Relaxed surfaces of TlPm4Se3 (I4/mmm)

Miller indices refer to the conventional cell with roughly a = 6.1 Å, c = 12.1 Å. A slab's termination, or an adsorbate's site, needn't be the most stable one. Unless it was free, the lattice is the bulk crystal's, which may come from another functional.

A (001) slab (12 Pm, 9 Se and 3 Tl atoms), relaxed in r2SCAN+rVV10 with the first 8 atoms held:
24
Lattice="6.0127 0 0 0 6.0127 0 0 0 30.5719" pbc="T T F"
Se 0 0 13.756
Pm 3.006 0 13.756
Pm 0 3.006 13.756
Tl 3.006 3.006 13.756
Pm 0 0 16.713
Se 3.006 0 16.764
Se 0 3.006 16.764
Pm 3.006 3.006 16.816
Tl 0 0 7.607
Se 3.006 3.006 7.699
Pm 3.006 0 7.9
Pm 0 3.006 7.9
Pm 3.006 3.006 10.692
Pm 0 0 10.794
Se 3.006 0 10.78
Se 0 3.006 10.78
Se 3.006 3.006 19.722
Tl 0 0 19.771
Pm 3.006 0 19.774
Pm 0 3.006 19.774
Pm 3.006 3.006 22.541
Pm 0 0 22.718
Se 3.006 0 22.906
Se 0 3.006 22.906
